Relaxed structures from a DFT study of Ru(EtCp)2 adsorbed on amorphous Si2N2O with 1.7 NH2, 3.4 OH and 3.4 NH per nm²

They can include metastable forms and reference structures, such as a clean host or a free molecule. Learned potentials proposed many of the starting structures, and made any amorphous part.

A slab (C14H42N38O18RuSi35), relaxed in r2SCAN+rVV10 with the first 43 atoms held:
148
Lattice="10.922 0 0 0.0679 10.7905 0 0 0 36" pbc="T T F"
H 0.708 9.594 5
H 10.115 7.177 5.79
N 0.896 10.101 5.853
H 7.609 5.787 5.981
H 4.85 7.588 6.139
H 3.106 3.447 6.18
H 0.412 4.178 6.151
H 6.426 8.573 6.28
H 3.903 5.499 6.486
H 7.761 3.693 6.649
O 9.733 1.228 6.785
H 4.053 0.94 6.923
N 7.094 8.241 6.956
Si 10.594 10.637 6.956
N 2.712 3.195 7.079
Si 4.576 6.609 7.206
Si 7.427 6.565 7.23
Si 10.137 7.73 7.165
N 9.49 9.339 7.226
N 7.232 0.273 7.261
Si 1.631 9.395 7.302
H 3.095 9.39 7.338
N 7.762 3.068 7.436
Si 1.142 3.917 7.402
H 6.286 0.528 7.525
Si 8.35 1.5 7.583
N 0.922 7.84 7.628
Si 3.59 1.934 7.909
Si 7.85 9.495 7.861
N 6.018 6.035 8.082
N 8.939 6.819 8.06
N 0.775 10.541 8.269
N 3.588 7.161 8.469
O 0.424 2.97 8.571
N 1.164 5.246 8.554
Si 1.85 6.815 8.665
O 4.874 2.335 8.835
O 2.588 1.441 9.069
Si 8.107 3.356 9.133
N 8.503 1.684 9.304
N 9.365 4.446 9.44
Si 9.002 6.091 9.548
Si 0.161 4.258 9.594
Si 1.456 0.442 9.607
N 7.654 9.659 9.613
Si 6.164 5.468 9.731
N 6.686 3.829 9.954
Si 3.832 7.178 10.185
Si 7.766 0.537 10.257
Si 5.567 2.565 10.29
O 10.336 6.608 10.29
N 2.1 7.256 10.346
O 2.449 10.036 10.267
N 7.525 6.311 10.391
O 4.798 5.896 10.501
N 0.434 1.044 10.886
N 6.265 1.107 10.972
O 4.382 8.388 11.124
Si 1.8 8.783 11.06
N 0.131 9.111 11.067
O 4.595 3.358 11.301
N 0.425 4.023 11.321
Si 7.958 9.21 11.325
N 8.796 10.73 11.54
Si 10.426 7.641 11.551
Si 10.465 10.616 11.681
Si 0.835 2.423 11.866
Si 8.015 6.415 12.032
N 8.83 7.919 11.977
N 2.451 2.233 12.342
N 6.629 9.327 12.421
Si 5.921 0.173 12.453
Si 3.689 3.371 12.612
Si 3.972 8.981 12.641
Si 10.747 5.075 12.716
N 0.366 6.744 12.704
N 2.299 8.685 12.712
N 8.987 5.155 12.759
N 4.305 10.684 12.766
O 3.201 4.823 13.116
O 10.892 2.154 13.254
N 6.884 6.461 13.29
O 10.727 10.474 13.308
Si 3.241 1.131 13.431
O 6.597 0.985 13.712
Si 6.423 8.085 13.71
O 6.778 3.711 13.78
Si 1.371 7.679 13.776
N 4.377 2.418 13.896
N 4.749 8.178 13.912
Si 7.686 5.051 13.973
N 0.627 4.567 14.147
Si 0.325 0.889 14.227
H 4.207 7.422 14.329
Si 6.043 2.375 14.362
N 2.005 0.693 14.535
Si 2.257 5.017 14.467
H 10.776 9.089 14.531
H 0.343 3.692 14.556
N 2.355 6.687 14.782
O 0.502 8.479 14.907
O 7.271 8.429 15.065
H 2.214 0.015 15.261
H 3.377 3.402 15.444
H 4.774 10.441 15.505
O 10.473 1.012 15.647
H 9.514 1.088 15.596
N 8.073 5.194 15.616
O 2.838 4.161 15.724
H 6.852 9.021 15.707
H 2.201 6.931 15.754
H 8.62 5.997 15.895
N 6.426 2.307 16.021
H 8.357 4.364 16.116
H 6.238 1.461 16.55
H 4.562 7.965 16.494
C 4.486 10.198 16.518
H 6.245 3.125 16.587
H 8.441 10.174 16.691
C 4.362 8.872 17.039
H 4.03 1.4 17.476
C 4.069 0.324 17.56
C 8.02 10.066 17.68
H 7.887 7.845 17.898
H 4.04 6.144 17.966
Ru 5.883 9.947 18.178
C 7.748 8.824 18.33
H 7.739 1.383 18.388
C 3.945 8.957 18.404
C 7.624 0.328 18.586
C 3.808 10.347 18.718
C 4.351 6.516 18.944
H 5.431 6.673 18.912
H 2.546 7.638 19.288
C 3.63 7.808 19.31
C 7.255 9.117 19.638
H 4.136 5.733 19.673
H 3.494 10.743 19.672
C 7.213 10.54 19.805
H 5.279 1.784 20.15
H 6.874 2.519 20.311
H 3.87 8.096 20.338
H 6.956 8.393 20.382
C 6.154 1.858 20.797
C 6.751 0.479 21.05
H 6.109 10.651 21.607
H 7.636 0.58 21.691
H 5.856 2.332 21.733

A slab (C14H42N38O18RuSi35), relaxed in r2SCAN+rVV10 with the first 43 atoms held:
148
Lattice="10.922 0 0 0.0679 10.7905 0 0 0 36" pbc="T T F"
H 0.708 9.594 5
H 10.115 7.177 5.79
N 0.896 10.101 5.853
H 7.609 5.787 5.981
H 4.85 7.588 6.139
H 3.106 3.447 6.18
H 0.412 4.178 6.151
H 6.426 8.573 6.28
H 3.903 5.499 6.486
H 7.761 3.693 6.649
O 9.733 1.228 6.785
H 4.053 0.94 6.923
N 7.094 8.241 6.956
Si 10.594 10.637 6.956
N 2.712 3.195 7.079
Si 4.576 6.609 7.206
Si 7.427 6.565 7.23
Si 10.137 7.73 7.165
N 9.49 9.339 7.226
N 7.232 0.273 7.261
Si 1.631 9.395 7.302
H 3.095 9.39 7.338
N 7.762 3.068 7.436
Si 1.142 3.917 7.402
H 6.286 0.528 7.525
Si 8.35 1.5 7.583
N 0.922 7.84 7.628
Si 3.59 1.934 7.909
Si 7.85 9.495 7.861
N 6.018 6.035 8.082
N 8.939 6.819 8.06
N 0.775 10.541 8.269
N 3.588 7.161 8.469
O 0.424 2.97 8.571
N 1.164 5.246 8.554
Si 1.85 6.815 8.665
O 4.874 2.335 8.835
O 2.588 1.441 9.069
Si 8.107 3.356 9.133
N 8.503 1.684 9.304
N 9.365 4.446 9.44
Si 9.002 6.091 9.548
Si 0.161 4.258 9.594
Si 1.456 0.442 9.607
N 7.653 9.66 9.616
Si 6.161 5.467 9.728
N 6.686 3.829 9.954
Si 3.834 7.182 10.187
Si 7.766 0.539 10.259
Si 5.567 2.566 10.29
O 10.335 6.606 10.293
N 2.102 7.258 10.347
O 2.446 10.038 10.273
N 7.522 6.31 10.385
O 4.797 5.897 10.5
N 0.425 1.042 10.879
N 6.268 1.113 10.976
O 4.388 8.385 11.135
Si 1.803 8.782 11.068
N 0.131 9.107 11.074
O 4.591 3.367 11.291
N 0.42 4.018 11.321
Si 7.956 9.215 11.331
N 8.798 10.732 11.542
Si 10.421 7.64 11.554
Si 10.466 10.615 11.679
Si 0.827 2.414 11.864
Si 7.995 6.412 12.027
N 8.82 7.913 11.975
N 2.447 2.22 12.317
N 6.636 9.347 12.436
Si 5.926 0.195 12.471
Si 3.669 3.372 12.59
Si 10.743 5.071 12.702
N 0.365 6.739 12.701
N 2.307 8.683 12.719
Si 3.983 8.983 12.655
N 8.981 5.153 12.751
N 4.31 10.692 12.77
O 3.156 4.816 13.089
O 10.893 2.15 13.259
N 6.866 6.447 13.286
O 10.743 10.475 13.305
Si 3.241 1.137 13.425
O 6.596 1.041 13.712
Si 6.447 8.096 13.708
Si 1.375 7.67 13.775
N 4.359 2.437 13.877
N 4.774 8.201 13.931
O 6.749 3.768 13.967
Si 7.726 5.069 13.991
Si 0.332 0.887 14.235
N 0.59 4.575 14.154
Si 5.997 2.385 14.416
H 4.243 7.477 14.408
N 2.012 0.725 14.542
H 0.324 3.679 14.532
Si 2.233 5.007 14.454
H 10.807 9.12 14.485
N 2.349 6.67 14.774
O 0.486 8.476 14.886
O 7.338 8.512 15.016
H 2.248 0.15 15.345
H 3.342 3.366 15.417
H 7.759 7.764 15.459
N 8.344 5.338 15.554
H 9.334 5.537 15.624
H 9.538 0.868 15.654
O 10.496 0.961 15.663
O 2.8 4.123 15.694
H 2.344 6.939 15.754
H 5.104 9.74 15.871
N 6.235 2.231 16.097
H 5.233 5.982 16.172
H 8.044 4.752 16.319
H 2.513 9.082 16.274
H 5.948 1.363 16.529
H 5.958 3.003 16.689
C 4.582 9.775 16.815
C 3.216 9.401 17.03
C 5.16 6.153 17.238
H 0.473 8.56 17.379
H 3.075 5.492 17.699
H 7.187 6.939 17.782
C 4.005 5.915 18.045
C 6.192 6.654 18.089
Ru 4.516 8.043 18.139
C 5.14 10.127 18.081
H 6.161 10.429 18.264
H 1.235 7.306 18.36
C 0.719 8.269 18.401
C 2.921 9.525 18.428
H 10.705 8.133 18.945
C 1.593 9.312 19.086
C 4.119 9.973 19.07
H 1.06 10.271 19.104
C 4.312 6.262 19.398
C 5.67 6.719 19.418
H 1.761 9.038 20.132
H 4.226 10.165 20.127
H 2.368 6.232 20.235
H 6.211 7.061 20.288
C 3.398 6.085 20.571
H 3.46 5.043 20.909
H 3.675 8.055 21.42
C 3.699 7.012 21.741
H 4.688 6.816 22.161
H 2.97 6.879 22.541

A slab (C14H42N38O18RuSi35), relaxed in r2SCAN+rVV10 with the first 43 atoms held:
148
Lattice="10.922 0 0 0.0679 10.7905 0 0 0 36" pbc="T T F"
H 0.708 9.594 5
H 10.115 7.177 5.79
N 0.896 10.101 5.853
H 7.609 5.787 5.981
H 4.85 7.588 6.139
H 3.106 3.447 6.18
H 0.412 4.178 6.151
H 6.426 8.573 6.28
H 3.903 5.499 6.486
H 7.761 3.693 6.649
O 9.733 1.228 6.785
H 4.053 0.94 6.923
N 7.094 8.241 6.956
Si 10.594 10.637 6.956
N 2.712 3.195 7.079
Si 4.576 6.609 7.206
Si 7.427 6.565 7.23
Si 10.137 7.73 7.165
N 9.49 9.339 7.226
N 7.232 0.273 7.261
Si 1.631 9.395 7.302
H 3.095 9.39 7.338
N 7.762 3.068 7.436
Si 1.142 3.917 7.402
H 6.286 0.528 7.525
Si 8.35 1.5 7.583
N 0.922 7.84 7.628
Si 3.59 1.934 7.909
Si 7.85 9.495 7.861
N 6.018 6.035 8.082
N 8.939 6.819 8.06
N 0.775 10.541 8.269
N 3.588 7.161 8.469
O 0.424 2.97 8.571
N 1.164 5.246 8.554
Si 1.85 6.815 8.665
O 4.874 2.335 8.835
O 2.588 1.441 9.069
Si 8.107 3.356 9.133
N 8.503 1.684 9.304
N 9.365 4.446 9.44
Si 9.002 6.091 9.548
Si 0.161 4.258 9.594
Si 1.457 0.442 9.606
N 7.649 9.661 9.615
Si 6.164 5.469 9.731
N 6.687 3.83 9.954
Si 3.836 7.18 10.186
Si 7.763 0.54 10.258
Si 5.566 2.566 10.291
O 10.341 6.607 10.282
N 2.105 7.259 10.346
O 2.453 10.041 10.271
N 7.523 6.315 10.392
O 4.799 5.897 10.502
N 0.427 1.042 10.879
N 6.268 1.113 10.984
O 4.391 8.384 11.131
Si 1.808 8.785 11.063
N 0.137 9.11 11.062
O 4.589 3.367 11.29
N 0.428 4.018 11.317
Si 7.959 9.214 11.327
Si 10.429 7.641 11.541
N 8.797 10.733 11.537
Si 10.465 10.613 11.673
Si 0.83 2.415 11.862
Si 8.009 6.425 12.035
N 8.834 7.922 11.969
N 2.449 2.224 12.317
N 6.647 9.337 12.443
Si 5.934 0.186 12.479
Si 3.673 3.373 12.593
Si 10.751 5.073 12.695
N 8.994 5.153 12.72
N 0.37 6.741 12.691
N 2.308 8.684 12.716
Si 3.986 8.974 12.652
N 4.318 10.68 12.775
O 3.175 4.822 13.1
O 10.897 2.146 13.258
N 6.915 6.465 13.328
O 10.731 10.464 13.298
Si 3.243 1.131 13.413
O 6.596 1.026 13.729
Si 6.446 8.105 13.734
O 6.727 3.756 13.816
Si 1.371 7.673 13.767
N 4.356 2.427 13.876
N 4.763 8.173 13.927
Si 7.743 5.024 13.961
N 0.608 4.572 14.142
Si 0.33 0.874 14.221
Si 6.005 2.403 14.376
H 4.222 7.431 14.366
N 2.012 0.691 14.517
H 0.314 3.698 14.547
Si 2.243 5.012 14.456
H 10.753 9.067 14.518
N 2.35 6.681 14.776
O 0.485 8.463 14.893
O 7.281 8.589 15.054
H 2.288 10.787 15.225
H 3.344 3.385 15.451
N 8.348 5.024 15.533
H 9.537 0.884 15.63
O 10.497 0.953 15.653
O 2.815 4.156 15.715
H 9.223 5.483 15.736
H 2.226 6.928 15.752
H 4.835 9.828 15.825
H 6.869 8.374 15.905
H 5.545 6.12 16.034
N 6.301 2.364 16.059
H 8.17 4.237 16.139
H 2.328 9.198 16.434
H 6.055 1.522 16.564
H 6.012 3.171 16.597
C 4.911 9.899 16.902
C 5.545 6.25 17.107
H 7.106 10.236 17.238
C 2.383 9.614 17.444
H 1.927 10.612 17.394
H 3.403 5.909 17.646
H 7.702 6.614 17.572
C 6.117 10.098 17.651
C 3.822 9.758 17.822
C 6.69 6.505 17.927
C 4.406 6.152 17.961
H 0.524 8.676 18.004
Ru 5.277 8.153 18.169
H 1.966 7.736 18.428
C 1.548 8.743 18.373
C 5.776 10.082 19.038
C 4.366 9.873 19.142
C 4.834 6.349 19.313
C 6.25 6.56 19.283
H 1.52 9.148 19.386
H 6.463 10.207 19.86
H 6.875 6.735 20.147
H 3.807 9.809 20.063
H 3.426 4.148 20.2
H 2.987 6.621 20.329
C 3.983 6.22 20.534
C 3.868 4.762 20.987
H 4.851 4.349 21.218
H 4.408 6.829 21.338
H 3.244 4.676 21.878

A slab (C14H42N38O18RuSi35), relaxed in r2SCAN+rVV10 with the first 43 atoms held:
148
Lattice="10.922 0 0 0.0679 10.7905 0 0 0 36" pbc="T T F"
H 0.708 9.594 5
H 10.115 7.177 5.79
N 0.896 10.101 5.853
H 7.609 5.787 5.981
H 4.85 7.588 6.139
H 3.106 3.447 6.18
H 0.412 4.178 6.151
H 6.426 8.573 6.28
H 3.903 5.499 6.486
H 7.761 3.693 6.649
O 9.733 1.228 6.785
H 4.053 0.94 6.923
N 7.094 8.241 6.956
Si 10.594 10.637 6.956
N 2.712 3.195 7.079
Si 4.576 6.609 7.206
Si 7.427 6.565 7.23
Si 10.137 7.73 7.165
N 9.49 9.339 7.226
N 7.232 0.273 7.261
Si 1.631 9.395 7.302
H 3.095 9.39 7.338
N 7.762 3.068 7.436
Si 1.142 3.917 7.402
H 6.286 0.528 7.525
Si 8.35 1.5 7.583
N 0.922 7.84 7.628
Si 3.59 1.934 7.909
Si 7.85 9.495 7.861
N 6.018 6.035 8.082
N 8.939 6.819 8.06
N 0.775 10.541 8.269
N 3.588 7.161 8.469
O 0.424 2.97 8.571
N 1.164 5.246 8.554
Si 1.85 6.815 8.665
O 4.874 2.335 8.835
O 2.588 1.441 9.069
Si 8.107 3.356 9.133
N 8.503 1.684 9.304
N 9.365 4.446 9.44
Si 9.002 6.091 9.548
Si 0.161 4.258 9.594
Si 1.457 0.442 9.607
N 7.653 9.66 9.613
Si 6.163 5.468 9.731
N 6.686 3.829 9.954
Si 3.832 7.177 10.186
Si 7.766 0.538 10.257
Si 5.566 2.566 10.29
O 10.336 6.607 10.291
N 2.101 7.256 10.346
O 2.449 10.037 10.269
N 7.525 6.312 10.389
O 4.798 5.895 10.501
N 0.432 1.044 10.885
N 6.265 1.108 10.973
O 4.383 8.383 11.13
Si 1.801 8.782 11.061
N 0.131 9.11 11.064
O 4.589 3.358 11.295
N 0.421 4.021 11.322
Si 7.957 9.211 11.325
N 8.796 10.731 11.54
Si 10.427 7.642 11.55
Si 10.465 10.615 11.677
Si 0.831 2.421 11.868
Si 8.013 6.419 12.03
N 8.83 7.92 11.976
N 2.448 2.231 12.34
N 6.629 9.328 12.421
Si 5.919 0.174 12.453
Si 3.684 3.371 12.605
Si 3.972 8.979 12.647
Si 10.743 5.075 12.716
N 0.365 6.744 12.704
N 2.299 8.683 12.714
N 8.984 5.159 12.759
N 4.304 10.683 12.763
O 3.195 4.823 13.111
O 10.895 2.147 13.26
N 6.877 6.464 13.282
O 10.73 10.467 13.304
Si 3.241 1.131 13.428
O 6.593 0.984 13.715
O 6.778 3.709 13.746
Si 6.425 8.088 13.709
Si 1.371 7.675 13.778
N 4.376 2.419 13.887
N 4.753 8.189 13.926
Si 7.675 5.053 13.965
N 0.623 4.566 14.146
Si 0.328 0.878 14.227
Si 6.043 2.383 14.349
H 4.212 7.44 14.356
N 2.009 0.688 14.535
H 0.341 3.686 14.549
Si 2.254 5.013 14.465
H 10.778 9.087 14.523
N 2.354 6.682 14.782
O 0.502 8.478 14.907
O 7.29 8.419 15.059
H 2.287 10.788 15.249
H 3.384 3.399 15.427
H 4.869 10.35 15.516
H 9.51 0.977 15.593
O 10.471 0.979 15.648
N 8.032 5.2 15.614
O 2.833 4.146 15.714
H 6.91 9.042 15.695
H 2.206 6.924 15.756
H 8.512 6.04 15.907
N 6.426 2.349 16.006
H 8.38 4.388 16.104
C 4.592 10.159 16.543
H 6.228 1.52 16.558
H 6.271 3.185 16.551
H 4.72 7.926 16.664
H 8.594 9.683 16.846
C 4.5 8.866 17.145
H 4.069 1.403 17.372
C 4.144 0.335 17.526
C 8.138 9.884 17.804
H 7.995 1.324 17.876
Ru 5.982 10.044 18.238
C 7.8 0.38 18.361
C 4.067 9.042 18.493
H 7.845 7.833 18.647
C 3.881 10.442 18.737
C 7.766 8.902 18.769
H 3.911 8.251 19.21
H 5.697 2.454 19.258
H 7.357 3.033 19.422
C 7.26 0.208 19.675
H 2.219 0.521 19.817
C 7.272 9.588 19.921
C 3.278 0.288 19.98
C 6.513 2.607 19.968
H 3.777 1.25 20.129
C 6.894 1.293 20.638
H 6.194 3.344 20.706
H 6.912 9.124 20.827
H 2.893 9.304 21.145
C 3.483 10.217 21.229
H 6.071 0.943 21.268
H 7.741 1.463 21.315
H 4.524 9.928 21.389
H 3.136 10.754 22.112
